Relaxed structures: GaAs/Al0.125Ga0.875As0.625P0.375 on GaAs(001)

Each layer is strained to the substrate's lattice, and an alloy is one quasirandom cell.

A superlattice of the two layers (Al2As41Ga46P7), relaxed in r2SCAN:
96
Lattice="7.9917 0 0 0 7.9917 0 0 0 33.4487" pbc="T T T"
Ga 3.998 4.033 0.707
Ga 7.99 3.999 0.738
Ga 3.998 7.954 0.706
Ga 7.99 7.989 0.738
As 2.006 4.002 2.13
As 5.986 4.002 2.133
As 2.006 7.985 2.13
As 5.986 7.985 2.133
Ga 2.007 1.998 3.533
Ga 5.985 1.998 3.535
Ga 1.999 5.994 3.544
Ga 5.993 5.994 3.546
As 0 1.998 4.937
As 3.995 1.998 4.953
As 0 5.994 4.951
As 3.995 5.994 4.955
Ga 0 0.003 6.355
Ga 3.996 0 6.362
Ga 0 3.993 6.355
Ga 3.996 3.996 6.362
As 1.996 0.001 7.767
As 5.995 0.001 7.768
As 1.996 3.995 7.767
As 5.995 3.995 7.768
Ga 1.997 1.998 9.176
Ga 5.994 1.998 9.177
Ga 1.997 5.994 9.175
Ga 5.994 5.994 9.176
As 0.001 1.998 10.586
As 3.995 1.998 10.585
As 0.001 5.994 10.585
As 3.995 5.994 10.587
Ga 0.001 0 11.994
Ga 3.995 0.001 11.997
Ga 0.001 3.996 11.994
Ga 3.995 3.994 11.996
As 1.996 0.002 13.406
As 5.995 0.002 13.401
As 1.996 3.994 13.405
As 5.995 3.994 13.4
Ga 1.99 1.998 14.819
Ga 6.001 1.998 14.811
Ga 1.999 5.993 14.809
Ga 5.993 5.993 14.802
As 4 1.998 16.212
As 7.987 1.998 16.236
As 4 5.993 16.212
As 7.988 5.993 16.213
Ga 4.002 0.001 17.617
Ga 4.002 3.995 17.619
Ga 7.986 4.009 17.637
Ga 7.986 7.978 17.636
As 2.006 4.003 19.022
As 5.986 4.004 19.049
As 2.006 7.984 19.019
As 5.985 7.983 19.046
Ga 2.001 1.994 20.408
Ga 5.992 1.994 20.442
Ga 2.041 5.996 20.439
Ga 5.949 5.997 20.477
As 0.018 2.002 21.832
As 3.979 1.999 21.833
As 0.018 5.991 21.827
P 3.976 5.992 21.816
Al 0.052 4 23.239
Al 3.946 4.05 23.187
Ga 3.947 7.938 23.179
Ga 0.052 7.989 23.228
P 2.015 4.011 24.569
As 5.979 4.012 24.556
P 2.014 7.978 24.566
As 5.98 7.978 24.559
Ga 2.048 1.995 25.869
Ga 5.941 1.998 25.938
Ga 2.002 5.998 25.911
Ga 5.991 5.995 25.98
As 0.015 1.996 27.263
P 3.978 1.997 27.258
P 0.016 5.995 27.255
P 3.981 5.996 27.257
Ga 3.985 3.999 28.566
Ga 0.01 4.051 28.614
Ga 0.01 7.936 28.617
Ga 3.985 7.989 28.568
As 2.014 4.014 30.008
As 5.977 4.013 29.986
As 2.014 7.974 30.009
As 5.977 7.974 29.988
Ga 1.998 1.998 31.379
Ga 5.992 1.998 31.367
Ga 2.057 5.994 31.439
Ga 5.934 5.993 31.425
As 3.999 1.998 32.78
As 7.988 1.998 32.781
P 3.999 5.994 32.804
As 7.988 5.994 32.78
